Relaxed point defects in Al3O3N (R-3m)

Each is one defect in a periodic cell, named by the atoms that it adds and removes. Nearby atoms may have rearranged, and its site needn't be the most stable one. Unless it was free, the lattice is the bulk crystal's, which may come from another functional.

O in place of one Al atom (Al35N12O37, charge -2, atomic moments summing to 0.8 μB), loosely relaxed in r2SCAN:
84
Lattice="5.6169 -6.4859 -4.6515 -2.8085 8.1074 -4.6515 5.6169 6.4859 4.6515" pbc="T T T"
O 2.803 3.146 -8.149
Al 4.21 -2.43 -6.957
Al 4.252 2.462 -6.999
Al -0.008 4.863 -6.956
N 2.796 1.624 -6.162
O 4.112 -0.825 -5.813
O 5.607 1.713 -5.815
O 1.33 3.975 -5.813
O 4.283 4.009 -5.815
Al 5.564 0.022 -5.098
Al 2.795 4.808 -5.092
O 2.525 1.458 -4.859
Al 2.811 -1.609 -4.614
Al 0.01 3.241 -4.613
Al 5.599 3.239 -4.612
Al 2.797 8.099 -4.649
Al 5.595 6.493 -4.178
Al 5.62 -3.242 -4.136
Al -0.005 6.493 -4.131
O 7.076 7.344 -3.552
O 7.104 -2.395 -3.478
O 6.994 2.482 -3.478
O -0.051 4.834 -3.451
O 5.655 4.833 -3.483
O -1.498 7.354 -3.497
O 1.471 7.354 -3.472
O 4.129 7.351 -3.49
O 2.796 9.635 -3.475
O 4.156 -2.463 -3.448
O 2.823 -0.33 -3.395
O 1.133 2.617 -3.397
O 4.465 2.592 -3.421
N 5.622 -0.019 -3.294
N 8.421 4.846 -3.331
N 2.803 4.893 -3.287
N 0.012 9.742 -3.338
N 5.58 9.733 -3.335
Al 8.402 6.437 -2.392
Al 6.96 8.93 -2.397
Al 8.426 -3.235 -2.321
Al 1.447 -0.804 -2.336
Al 4.18 -0.824 -2.322
Al 7.008 -0.812 -2.312
Al 5.568 1.644 -2.348
Al 0.03 1.66 -2.341
Al 1.384 4.039 -2.32
Al 4.221 4.025 -2.337
Al 7.016 4.049 -2.31
Al 2.816 6.483 -2.293
Al 1.401 8.917 -2.316
Al 4.2 8.916 -2.312
N 2.803 -1.668 -1.262
N 8.422 -1.617 -1.333
N -0.039 3.268 -1.268
N 5.643 3.254 -1.282
N 2.801 8.112 -1.319
O 9.893 0.777 -1.152
O 7.115 5.639 -1.178
O 5.618 8.202 -1.186
O 1.323 10.497 -1.154
O 5.617 -1.562 -1.127
O 1.327 0.771 -1.135
O 4.29 0.758 -1.131
O 6.943 0.759 -1.142
O 8.422 3.346 -1.139
O 2.809 3.35 -1.129
O 1.466 5.653 -1.125
O 4.161 5.66 -1.127
O 4.283 10.478 -1.143
Al 2.813 1.633 -0.518
Al 8.41 1.637 -0.495
Al 2.811 11.345 -0.484
Al 5.712 6.537 -0.441
Al 2.819 4.879 0.002
Al 5.611 3.238 0.508
Al 2.806 8.101 0.495
O 7.068 4.037 1.197
O 4.134 4.097 1.176
O 2.807 6.397 1.169
O 4.232 8.968 1.175
N 5.614 6.486 1.36
Al 4.217 5.687 2.33
O 5.611 4.946 3.503
Al 5.617 6.495 4.627

O in place of one Al atom (Al35N12O37, charge -4, atomic moments summing to 0.9 μB), loosely relaxed in r2SCAN:
84
Lattice="5.6169 -6.4859 -4.6515 -2.8085 8.1074 -4.6515 5.6169 6.4859 4.6515" pbc="T T T"
Al 4.031 2.467 -7.252
O 3.073 4.209 -7.127
Al 5.593 4.838 -6.954
N 2.786 1.658 -6.047
O 4.134 -0.884 -5.813
O 5.7 1.658 -5.766
O 1.168 3.981 -5.751
O 4.531 4.067 -5.556
Al 2.826 4.728 -5.334
Al 5.623 -0.039 -5.175
Al 5.696 3.152 -4.642
Al 2.8 1.606 -4.221
Al 5.584 6.397 -4.178
Al -0.016 6.451 -4.175
Al 5.62 -3.302 -4.125
O 5.397 -5.215 -3.848
O 7.179 -2.308 -3.611
O 4.081 -2.385 -3.541
O 2.833 -0.095 -3.545
O 4.298 2.407 -3.483
O 6.983 2.429 -3.473
O 1.33 2.458 -3.536
O -0.01 4.744 -3.495
O 1.481 7.316 -3.53
O 4.1 7.301 -3.535
O 2.777 9.605 -3.514
O 5.66 4.714 -3.434
N 2.81 4.819 -3.41
N 5.549 9.702 -3.357
N 5.62 -0.025 -3.349
N 8.433 4.824 -3.339
O -1.338 7.238 -3.347
O 6.893 7.153 -3.314
N -0.036 9.726 -3.349
Al 8.436 6.512 -2.464
Al 6.964 8.795 -2.496
Al 4.204 -0.844 -2.364
Al 7.041 -0.837 -2.386
Al 1.407 4.012 -2.377
Al 4.22 4.013 -2.382
Al 2.797 6.441 -2.392
Al 5.616 1.581 -2.323
Al -1.393 4.035 -2.327
Al 7.032 4.05 -2.306
Al 1.36 8.866 -2.33
Al 4.186 8.886 -2.333
Al 5.598 11.314 -2.325
Al 0.003 1.55 -2.221
O 1.485 0.832 -1.357
O 9.731 0.834 -1.395
N 2.805 8.055 -1.358
N 2.811 -1.643 -1.343
N 8.42 -1.632 -1.349
N 0.015 3.236 -1.324
N 5.62 3.202 -1.328
O 5.612 -1.549 -1.196
O 4.302 0.742 -1.166
O 6.921 0.739 -1.174
O 2.84 3.329 -1.205
O 8.417 3.321 -1.168
O 1.493 5.611 -1.232
O 4.151 5.603 -1.208
O 5.561 8.149 -1.16
O 1.385 10.431 -1.175
O 4.247 10.446 -1.177
O 7.099 5.589 -1.132
Al 2.806 1.612 -0.533
Al 8.427 1.594 -0.526
Al 5.629 6.458 -0.495
Al 2.81 11.344 -0.51
Al 5.61 -0.049 -0.035
Al 2.857 4.861 -0.03
Al 8.412 4.867 -0.008
Al 5.594 9.672 -0.009
Al 5.621 3.224 0.492
Al 2.843 8.076 0.467
O 4.142 4.062 1.12
O 7.103 4.061 1.135
O 2.811 6.386 1.089
O 4.285 8.967 1.122
N 5.62 6.462 1.309
Al 4.262 5.676 2.415
Al 6.975 5.682 2.424
O 5.615 4.782 3.326

N in place of one Al atom (Al35N13O36, charge +2), loosely relaxed in r2SCAN:
84
Lattice="5.6169 -6.4859 -4.6515 -2.8085 8.1074 -4.6515 5.6169 6.4859 4.6515" pbc="T T T"
O 2.81 3.109 -8.026
Al 4.354 2.519 -7.096
O 5.556 1.719 -5.851
O 4.089 -0.811 -5.838
O 1.343 3.947 -5.835
O 4.272 3.952 -5.847
N 2.816 1.617 -5.594
Al 5.593 0.007 -5.151
Al 2.808 4.841 -5.153
Al 5.634 3.251 -4.647
N 2.815 1.619 -4.453
Al 5.614 6.498 -4.151
Al 5.633 -3.243 -4.115
Al -0.003 6.501 -4.12
O 4.137 -2.451 -3.476
O 7.11 -2.398 -3.483
O 6.972 2.467 -3.504
O -0.04 4.815 -3.471
O 5.655 4.815 -3.495
O 1.477 7.347 -3.488
O 4.138 7.345 -3.493
O 2.806 9.629 -3.5
O 2.812 -0.296 -3.396
O 1.161 2.588 -3.392
O 4.456 2.585 -3.403
N 8.424 4.808 -3.38
O -1.524 7.372 -3.374
O 7.14 7.371 -3.377
N 5.55 9.747 -3.376
N 0.064 9.769 -3.401
N 5.622 -0.026 -3.346
N 2.81 4.887 -3.345
Al 5.624 1.602 -2.352
Al 7.026 4.028 -2.366
Al 8.42 6.336 -2.427
Al 1.427 8.928 -2.352
Al 6.886 8.995 -2.43
Al 4.22 -0.829 -2.332
Al 7.025 -0.821 -2.321
Al 1.408 4.08 -2.342
Al 4.218 4.086 -2.343
Al 2.811 6.492 -2.325
Al 4.184 8.916 -2.344
N 2.793 -1.665 -1.286
N 8.435 -1.623 -1.31
N -0.058 3.241 -1.284
N 5.661 3.253 -1.318
N 2.803 8.111 -1.324
O 5.615 -1.555 -1.166
O 4.307 0.75 -1.179
O 6.938 0.753 -1.18
O 8.417 3.338 -1.17
O 2.809 3.366 -1.175
O 1.469 5.641 -1.165
O 4.149 5.649 -1.162
O 7.136 5.678 -1.182
O 5.677 8.203 -1.184
O 1.322 10.485 -1.186
O 4.291 10.477 -1.172
O 1.318 0.759 -1.121
O 9.904 0.765 -1.12
Al 2.834 1.639 -0.575
Al 8.397 1.625 -0.53
Al 5.638 6.496 -0.479
Al 2.806 11.329 -0.53
Al -0.001 0.001 -0.002
Al 5.614 -0.01 -0.017
Al 8.418 4.844 0.015
Al 2.812 4.875 -0.007
Al 5.6 9.732 0.018
Al 5.593 3.228 0.503
Al 2.807 8.091 0.49
O 4.141 4.113 1.16
O 7.063 4.064 1.166
O 2.804 6.39 1.163
O 4.256 8.956 1.165
N 5.607 6.485 1.335
Al 8.385 3.244 2.306
Al 2.845 3.266 2.309
Al 4.208 5.681 2.33
Al 7.008 5.674 2.32
Al 5.612 8.104 2.324
Al 4.199 10.513 2.304
O 5.615 4.955 3.528

N in place of one Al atom (Al35N13O36, charge -2, atomic moments summing to 1.4 μB), loosely relaxed in r2SCAN:
84
Lattice="5.6169 -6.4859 -4.6515 -2.8085 8.1074 -4.6515 5.6169 6.4859 4.6515" pbc="T T T"
O 2.816 3.153 -8.149
Al 4.283 2.471 -7.042
N 2.839 1.641 -6.163
O 4.118 -0.837 -5.813
O 5.59 1.709 -5.828
O 1.332 3.985 -5.831
O 4.278 3.996 -5.836
Al 5.568 0.014 -5.109
Al 2.795 4.819 -5.121
N 2.516 1.451 -4.933
Al 2.829 -1.665 -4.606
Al 5.59 3.234 -4.611
Al -0.031 3.279 -4.608
Al 2.8 8.094 -4.645
Al 5.607 6.49 -4.151
Al 5.628 -3.232 -4.135
Al 0.018 6.476 -4.122
O 7.105 -2.397 -3.473
O 6.979 2.468 -3.49
O -0.075 4.812 -3.456
O 5.646 4.821 -3.487
O -1.478 7.344 -3.493
O 4.134 7.339 -3.489
O 7.103 7.35 -3.498
O 1.473 7.352 -3.478
O 2.802 9.631 -3.481
O 4.151 -2.465 -3.45
O 2.771 -0.352 -3.39
O 1.072 2.562 -3.402
O 4.425 2.579 -3.438
N 5.603 -0.022 -3.303
N 8.406 4.83 -3.329
N 2.744 4.859 -3.336
N 0.035 9.745 -3.343
N 5.572 9.725 -3.337
Al 5.557 1.644 -2.358
Al 8.455 6.409 -2.401
Al 6.972 8.981 -2.411
Al 1.43 -0.853 -2.266
Al 4.175 -0.825 -2.318
Al 7.009 -0.812 -2.314
Al -0.025 1.655 -2.273
Al 1.368 4.015 -2.323
Al 4.183 4.042 -2.322
Al 9.804 4.031 -2.307
Al 6.982 4.069 -2.295
Al 2.821 6.434 -2.279
Al 1.418 8.91 -2.32
Al 4.212 8.873 -2.3
Al 5.593 11.338 -2.307
N 2.812 -1.686 -1.254
N 8.429 -1.617 -1.318
N 5.628 3.237 -1.293
N -0.063 3.26 -1.263
N 2.799 8.094 -1.323
O 3.996 5.533 -1.202
O 5.687 8.254 -1.15
O 1.317 10.486 -1.153
O 5.618 -1.56 -1.14
O 4.28 0.74 -1.14
O 6.935 0.75 -1.148
O 1.322 0.751 -1.096
O 9.881 0.763 -1.128
O 2.748 3.29 -1.148
O 8.409 3.331 -1.136
O 1.404 5.629 -1.139
O 7.191 5.665 -1.138
O 4.273 10.472 -1.144
Al 2.812 1.613 -0.515
Al 8.388 1.624 -0.494
Al 2.794 11.321 -0.481
Al 6.474 6.981 -0.081
Al 2.814 4.866 -0.029
Al 5.597 3.252 0.495
Al 2.807 8.074 0.485
O 7.062 4.019 1.211
O 4.13 4.096 1.184
O 2.8 6.384 1.176
O 4.203 8.959 1.192
N 5.649 6.498 1.425
Al 2.82 3.254 2.332
Al 4.214 5.68 2.304
O 5.606 4.926 3.527
Al 5.61 6.478 4.64

N in place of one Al atom (Al35N13O36, charge -4), loosely relaxed in r2SCAN:
84
Lattice="5.6169 -6.4859 -4.6515 -2.8085 8.1074 -4.6515 5.6169 6.4859 4.6515" pbc="T T T"
N 2.802 3.264 -8.01
Al 4.206 2.343 -7.08
O 2.84 4.526 -7.133
N 2.803 1.572 -5.975
O 4.121 -0.894 -5.833
O 5.682 1.641 -5.813
O 1.16 3.906 -5.727
O 4.46 3.894 -5.703
Al 2.808 4.728 -5.34
Al 5.608 -0.052 -5.196
Al 5.679 3.154 -4.664
Al 5.611 -3.172 -4.188
Al 2.782 1.588 -4.179
Al -0.002 6.439 -4.182
Al 5.617 6.43 -4.179
O 4.021 -2.326 -3.614
O 7.211 -2.308 -3.649
O 2.797 -0.098 -3.517
O 1.314 2.445 -3.509
O 4.299 2.401 -3.489
O 6.961 2.419 -3.502
O -0.016 4.736 -3.51
O 5.633 4.71 -3.495
O 1.499 7.305 -3.538
O 4.118 7.298 -3.536
O 2.806 9.599 -3.524
N 5.618 -0.041 -3.368
N 2.816 4.811 -3.43
N 8.412 4.825 -3.35
O -1.324 7.219 -3.347
O 6.937 7.21 -3.34
N 0.041 9.702 -3.347
N 5.565 9.693 -3.35
Al 8.431 6.513 -2.472
Al 4.189 -0.852 -2.379
Al 7.041 -0.85 -2.391
Al 1.406 4.01 -2.393
Al 4.211 4 -2.394
Al 2.804 6.435 -2.408
Al 7.013 8.83 -2.421
Al -0.02 11.304 -2.351
Al 5.612 1.57 -2.335
Al 7.019 4.037 -2.33
Al 1.411 8.876 -2.347
Al 4.209 8.877 -2.339
Al 5.615 11.304 -2.348
Al 0.003 1.543 -2.197
N 8.409 -1.672 -1.354
N 5.612 3.199 -1.351
N 0.001 3.256 -1.359
N 2.812 8.047 -1.365
N 2.819 -1.67 -1.347
O 1.464 0.812 -1.321
O 9.761 0.814 -1.333
O 5.616 -1.524 -1.186
O 4.299 0.737 -1.182
O 6.934 0.737 -1.19
O 2.836 3.317 -1.218
O 8.397 3.314 -1.192
O 1.492 5.613 -1.247
O 4.153 5.598 -1.221
O 7.066 5.573 -1.156
O 5.556 8.128 -1.157
O 1.373 10.423 -1.17
O 4.243 10.432 -1.176
Al 2.792 1.601 -0.515
Al 8.439 1.6 -0.513
Al 5.622 6.452 -0.486
Al 2.809 11.331 -0.518
Al 5.619 -0.044 -0.044
Al 2.877 4.864 -0.048
Al 8.368 4.884 -0.025
Al 5.569 9.648 0.003
Al 5.62 3.214 0.475
Al 2.832 8.069 0.46
O 4.152 4.065 1.106
O 7.08 4.06 1.125
O 2.816 6.385 1.098
O 4.262 8.957 1.128
N 5.611 6.464 1.318
Al 4.203 10.524 2.31
Al 4.264 5.668 2.424
Al 6.972 5.67 2.426
O 5.614 4.77 3.326

N in place of one Al atom (Al35N13O36, charge -6), loosely relaxed in r2SCAN:
84
Lattice="5.6169 -6.4859 -4.6515 -2.8085 8.1074 -4.6515 5.6169 6.4859 4.6515" pbc="T T T"
Al 3.978 2.486 -7.486
O 2.879 4.167 -7.046
Al 5.578 4.821 -6.922
N 2.815 1.682 -6.13
O 4.132 -0.889 -5.824
O 5.754 1.63 -5.724
O 1.081 4.082 -5.647
O 4.541 4.09 -5.545
Al 2.806 4.711 -5.345
Al 5.621 -0.066 -5.179
Al 2.807 8.059 -4.672
Al 5.684 3.137 -4.647
Al 2.809 1.626 -4.292
N 5.553 -5.278 -4.229
Al 0.018 6.413 -4.192
Al 5.585 6.403 -4.173
Al 5.603 -3.383 -4.062
O 7.167 -2.362 -3.57
O 2.855 -0.083 -3.604
O 1.438 2.524 -3.622
O 4.067 -2.368 -3.547
O 4.312 2.409 -3.488
O 6.974 2.431 -3.456
O -0.015 4.749 -3.465
O 1.495 7.309 -3.531
O 4.11 7.308 -3.528
O 2.792 9.607 -3.509
O 5.655 4.723 -3.418
N 2.83 4.835 -3.397
O -1.283 7.198 -3.358
N 5.623 -0.036 -3.347
N 8.407 4.86 -3.332
O 6.885 7.171 -3.328
N 0.012 9.721 -3.332
N 5.567 9.72 -3.349
Al 7.171 8.938 -2.779
Al 8.441 6.541 -2.484
Al 7.025 -0.862 -2.375
Al 4.198 -0.846 -2.378
Al 1.405 3.953 -2.415
Al 4.22 4.025 -2.374
Al 2.802 6.429 -2.374
Al 5.62 1.58 -2.328
Al 7.022 4.077 -2.3
Al 1.369 8.85 -2.304
Al 4.232 8.871 -2.294
Al 5.603 11.319 -2.285
O 1.686 0.825 -1.456
O 9.503 0.841 -1.515
N 2.805 -1.618 -1.358
Al -0.019 1.385 -1.417
N 2.806 8.041 -1.361
N 8.418 -1.636 -1.347
N 5.615 3.203 -1.319
N 0.009 3.259 -1.324
O 5.611 -1.529 -1.183
O 4.337 0.744 -1.163
O 6.89 0.743 -1.161
O 2.85 3.327 -1.189
O 8.393 3.345 -1.166
O 1.492 5.588 -1.222
O 4.153 5.596 -1.179
O 1.389 10.428 -1.155
O 4.216 10.471 -1.221
O 7.076 5.601 -1.112
O 5.504 8.131 -1.108
Al 2.876 1.624 -0.516
Al 8.354 1.633 -0.516
Al 2.817 11.352 -0.504
Al 5.62 6.486 -0.427
Al 2.823 4.837 -0.031
Al 8.423 4.878 -0.021
Al 5.613 9.596 0.03
Al 5.62 3.23 0.506
Al 2.847 8.071 0.477
O 4.183 9.068 1.042
O 4.131 4.052 1.125
O 7.099 4.069 1.131
O 2.772 6.351 1.057
N 5.606 6.467 1.373
Al 4.225 10.489 2.283
Al 4.234 5.674 2.374
Al 6.986 5.69 2.376
O 5.607 4.801 3.333

N in place of one Al atom (Al35N13O36, charge +1, atomic moments summing to 0.8 μB), loosely relaxed in r2SCAN:
84
Lattice="5.6169 -6.4859 -4.6515 -2.8085 8.1074 -4.6515 5.6169 6.4859 4.6515" pbc="T T T"
O 2.809 3.108 -8.026
Al 4.353 2.515 -7.092
O 4.095 -0.808 -5.837
O 5.558 1.717 -5.849
O 1.351 3.945 -5.831
O 4.27 3.956 -5.847
N 2.814 1.617 -5.631
Al 5.598 0.004 -5.136
Al 2.807 4.846 -5.132
Al 5.634 3.253 -4.646
N 2.814 1.623 -4.487
Al 5.609 6.499 -4.153
Al 5.627 -3.241 -4.129
Al 0.002 6.491 -4.134
O 4.139 -2.452 -3.474
O 7.107 -2.403 -3.484
O 6.977 2.469 -3.506
O -0.043 4.812 -3.471
O 5.658 4.819 -3.495
O 1.472 7.351 -3.492
O 4.139 7.354 -3.496
O 2.805 9.633 -3.503
O 2.807 -0.294 -3.426
O 1.155 2.584 -3.409
O 4.461 2.585 -3.422
N 8.425 4.804 -3.375
O -1.524 7.368 -3.377
O 7.14 7.371 -3.379
N 0.064 9.77 -3.388
N 5.55 9.751 -3.369
N 5.623 -0.025 -3.336
N 2.807 4.889 -3.33
Al 5.613 1.604 -2.357
Al 7.024 4.026 -2.357
Al 8.422 6.333 -2.423
Al 1.431 8.922 -2.351
Al 6.883 8.996 -2.424
Al 1.409 -0.806 -2.334
Al 4.207 -0.817 -2.337
Al 7.019 -0.817 -2.328
Al 0.004 1.622 -2.332
Al 1.408 4.065 -2.337
Al 4.211 4.073 -2.346
Al 2.808 6.486 -2.325
Al 4.183 8.918 -2.339
N 2.797 -1.655 -1.291
N 8.432 -1.619 -1.312
N -0.04 3.246 -1.29
N 5.648 3.254 -1.325
N 2.806 8.104 -1.333
O 5.617 -1.555 -1.162
O 4.303 0.759 -1.171
O 6.941 0.758 -1.175
O 8.416 3.339 -1.168
O 2.813 3.357 -1.164
O 1.469 5.639 -1.157
O 4.151 5.646 -1.154
O 7.131 5.681 -1.182
O 5.676 8.195 -1.181
O 1.321 10.488 -1.186
O 4.289 10.476 -1.168
O 1.319 0.765 -1.114
O 9.901 0.762 -1.116
Al 2.833 1.639 -0.562
Al 8.398 1.63 -0.522
Al 5.635 6.492 -0.465
Al 2.808 11.327 -0.524
Al 0.001 0.002 -0.004
Al 5.612 -0.01 -0.02
Al 8.419 4.843 0.014
Al 2.811 4.873 -0.006
Al 5.6 9.732 0.017
Al 5.6 3.23 0.49
Al 2.807 8.09 0.479
O 4.145 4.108 1.16
O 7.064 4.06 1.168
O 2.808 6.391 1.162
O 4.251 8.953 1.165
N 5.608 6.482 1.347
Al 8.389 3.249 2.319
Al 2.841 3.271 2.308
Al 4.208 5.681 2.327
Al 4.203 10.51 2.314
O 5.613 4.952 3.533

N in place of one Al atom (Al35N13O36, charge -1, atomic moments summing to 0.7 μB), loosely relaxed in r2SCAN:
84
Lattice="5.6169 -6.4859 -4.6515 -2.8085 8.1074 -4.6515 5.6169 6.4859 4.6515" pbc="T T T"
O 2.805 3.122 -8.077
Al 4.295 2.482 -7.018
N 2.842 1.644 -5.981
O 4.104 -0.819 -5.821
O 5.599 1.707 -5.826
O 1.34 3.957 -5.819
O 4.281 3.997 -5.823
Al 5.584 0.007 -5.106
Al 2.8 4.825 -5.098
N 2.578 1.487 -4.798
Al 2.799 8.097 -4.651
Al 2.81 -1.638 -4.613
Al -0.01 3.247 -4.611
Al 5.61 3.239 -4.614
Al 5.605 6.493 -4.158
Al 5.627 -3.248 -4.124
Al -0.005 6.492 -4.124
O 7.11 -2.402 -3.469
O 6.988 2.473 -3.482
O -0.056 4.828 -3.453
O 5.659 4.828 -3.481
O 4.136 7.348 -3.485
O 1.469 7.352 -3.474
O 7.105 7.351 -3.459
O 2.797 9.63 -3.477
O 4.155 -2.473 -3.447
O 2.831 -0.33 -3.416
O 1.141 2.613 -3.417
O 4.456 2.579 -3.439
O -1.514 7.357 -3.426
N 0.03 9.747 -3.35
N 5.626 -0.025 -3.302
N 8.42 4.822 -3.337
N 2.804 4.888 -3.293
N 5.568 9.734 -3.34
Al 5.569 1.636 -2.353
Al 8.404 6.386 -2.396
Al 6.924 8.948 -2.399
Al 1.446 -0.805 -2.335
Al 4.19 -0.828 -2.325
Al 7.015 -0.813 -2.309
Al 0.033 1.65 -2.339
Al 1.388 4.04 -2.322
Al 4.219 4.015 -2.344
Al 7.011 4.031 -2.315
Al 9.827 4.036 -2.307
Al 2.812 6.48 -2.3
Al 1.413 8.914 -2.32
Al 4.19 8.911 -2.317
Al 5.599 11.35 -2.306
N 2.799 -1.662 -1.263
N 8.431 -1.618 -1.315
N -0.031 3.254 -1.265
N 5.639 3.252 -1.285
N 2.805 8.104 -1.314
O 7.119 5.655 -1.174
O 5.639 8.19 -1.18
O 1.325 10.489 -1.157
O 5.618 -1.561 -1.132
O 1.329 0.767 -1.119
O 4.293 0.753 -1.142
O 6.94 0.756 -1.146
O 9.9 0.768 -1.124
O 2.809 3.347 -1.139
O 8.422 3.341 -1.141
O 1.469 5.642 -1.131
O 4.149 5.647 -1.131
O 4.286 10.471 -1.144
Al 2.826 1.634 -0.527
Al 8.403 1.63 -0.499
Al 2.809 11.334 -0.49
Al 5.659 6.499 -0.449
Al 0.004 0.005 -0.01
Al 2.816 4.869 0.006
Al 5.609 3.231 0.506
Al 2.803 8.092 0.499
O 7.068 4.039 1.196
O 4.139 4.098 1.181
O 2.812 6.39 1.175
O 4.236 8.956 1.179
N 5.618 6.483 1.361
Al 2.824 3.254 2.333
Al 4.219 5.683 2.339
O 5.613 4.947 3.531

N in place of one Al atom (Al35N13O36, charge -3, atomic moments summing to 0.8 μB), loosely relaxed in r2SCAN:
84
Lattice="5.6169 -6.4859 -4.6515 -2.8085 8.1074 -4.6515 5.6169 6.4859 4.6515" pbc="T T T"
N 2.804 3.315 -8.042
O 2.816 4.422 -7.196
Al 4.246 2.281 -7.015
N 2.805 1.582 -5.976
O 4.121 -0.892 -5.831
O 5.668 1.653 -5.812
O 1.18 3.92 -5.735
O 4.434 3.914 -5.725
Al 2.805 4.734 -5.301
Al 5.608 -0.047 -5.19
Al 5.668 3.177 -4.658
Al 5.611 -3.088 -4.238
Al 2.782 1.587 -4.17
Al -0.004 6.442 -4.187
Al 5.618 6.432 -4.182
O 4.04 -2.327 -3.599
O 7.192 -2.321 -3.619
O 2.799 -0.099 -3.52
O 4.295 2.409 -3.498
O 6.959 2.423 -3.507
O 1.315 2.45 -3.518
O -0.016 4.741 -3.519
O 5.629 4.713 -3.5
O 1.496 7.31 -3.538
O 4.122 7.304 -3.536
O 2.809 9.601 -3.527
N 5.618 -0.041 -3.366
N 2.818 4.817 -3.416
N 8.411 4.819 -3.356
O -1.328 7.215 -3.341
O 6.942 7.205 -3.336
N -0.003 9.695 -3.345
N 5.619 9.689 -3.344
Al 8.429 6.498 -2.473
Al 4.184 -0.836 -2.376
Al 7.046 -0.835 -2.382
Al 1.407 4.016 -2.399
Al 4.21 4.004 -2.383
Al 2.806 6.439 -2.397
Al 6.979 8.762 -2.36
Al 1.415 8.875 -2.354
Al 5.615 1.575 -2.34
Al 7.019 4.032 -2.331
Al 4.208 8.875 -2.347
Al 0.02 11.31 -2.346
Al 5.594 11.312 -2.343
Al 0.003 1.542 -2.211
N 2.817 -1.662 -1.35
N 8.414 -1.666 -1.355
N 5.612 3.2 -1.351
N 0.001 3.26 -1.378
N 2.811 8.051 -1.364
O 1.46 0.82 -1.321
O 9.769 0.822 -1.329
O 5.617 -1.559 -1.2
O 4.302 0.736 -1.179
O 6.933 0.736 -1.183
O 2.828 3.32 -1.21
O 8.403 3.314 -1.188
O 1.488 5.612 -1.234
O 4.149 5.599 -1.214
O 7.073 5.576 -1.16
O 5.566 8.132 -1.157
O 1.364 10.423 -1.183
O 4.253 10.429 -1.192
Al 2.793 1.6 -0.521
Al 8.441 1.6 -0.517
Al 5.62 6.443 -0.485
Al 2.812 11.329 -0.525
Al 5.619 -0.056 -0.047
Al 2.867 4.863 -0.04
Al 8.371 4.881 -0.024
Al 5.573 9.662 0.005
Al 5.62 3.218 0.472
Al 2.83 8.067 0.462
O 4.14 4.049 1.108
O 7.091 4.046 1.122
O 2.814 6.38 1.103
O 4.266 8.954 1.122
N 5.612 6.457 1.313
Al 4.201 10.522 2.297
Al 4.269 5.677 2.434
Al 6.968 5.676 2.432
O 5.616 4.766 3.325

N in place of one Al atom (Al35N13O36, charge -5, atomic moments summing to 0.7 μB), loosely relaxed in r2SCAN:
84
Lattice="5.6169 -6.4859 -4.6515 -2.8085 8.1074 -4.6515 5.6169 6.4859 4.6515" pbc="T T T"
Al 3.973 2.41 -7.378
O 3.246 4.412 -7.069
Al 5.178 4.794 -6.95
N 2.799 1.636 -6.061
O 4.15 -0.896 -5.806
O 1.201 3.965 -5.8
O 5.734 1.631 -5.738
O 4.514 4.021 -5.394
Al 2.839 4.741 -5.33
Al 5.637 -0.052 -5.168
Al 2.81 -1.619 -4.653
Al 2.795 8.077 -4.67
Al 5.739 3.116 -4.622
Al 2.828 1.61 -4.233
Al 0.005 6.441 -4.183
Al 5.565 6.364 -4.193
Al 5.612 -3.318 -4.126
N 5.386 -5.15 -3.849
O 7.174 -2.231 -3.718
O 1.357 2.464 -3.558
O 4.08 -2.382 -3.535
O 2.842 -0.093 -3.549
O 0.007 4.737 -3.524
O 1.471 7.332 -3.521
O 4.094 7.298 -3.539
O 2.753 9.619 -3.499
O 4.309 2.389 -3.444
O 7.001 2.413 -3.436
O 5.685 4.716 -3.389
N 2.808 4.832 -3.404
O -1.336 7.19 -3.366
N 5.497 9.698 -3.35
N 5.608 -0.013 -3.34
N 8.44 4.813 -3.33
O 6.875 7.13 -3.33
N -0.052 9.728 -3.327
Al 8.419 6.498 -2.466
Al 6.966 8.803 -2.534
Al 4.203 -0.845 -2.354
Al 7.035 -0.803 -2.407
Al 1.418 4.011 -2.384
Al 4.231 4.015 -2.39
Al 2.791 6.451 -2.396
Al 5.612 1.583 -2.298
Al -1.379 4.037 -2.336
Al 7.045 4.039 -2.287
Al 1.352 8.904 -2.299
Al 4.176 8.884 -2.327
Al 5.602 11.312 -2.337
N 8.366 -1.683 -1.382
O 1.499 0.828 -1.371
O 9.716 0.787 -1.408
N 0.021 3.245 -1.353
N 2.814 8.054 -1.355
N 2.807 -1.647 -1.346
N 5.63 3.203 -1.317
O 1.497 5.624 -1.256
O 5.586 -1.503 -1.166
O 6.925 0.742 -1.167
O 2.851 3.331 -1.216
O 8.435 3.312 -1.156
O 4.167 5.622 -1.229
O 5.569 8.149 -1.166
O 4.263 10.447 -1.166
O 4.292 0.754 -1.148
O 7.116 5.587 -1.125
O 1.408 10.377 -1.101
Al 2.794 1.628 -0.521
Al 8.455 1.583 -0.506
Al 5.641 6.463 -0.497
Al 2.804 11.325 -0.505
Al 2.895 4.879 -0.053
Al 5.623 9.666 -0.022
Al 5.616 3.236 0.501
Al 2.855 8.084 0.467
O 4.177 4.127 1.063
O 7.107 4.071 1.138
O 2.812 6.402 1.081
O 4.298 8.967 1.113
N 5.627 6.466 1.306
Al 4.249 5.61 2.375
Al 6.971 5.678 2.419
Al 5.609 8.022 2.446
O 5.606 4.761 3.318
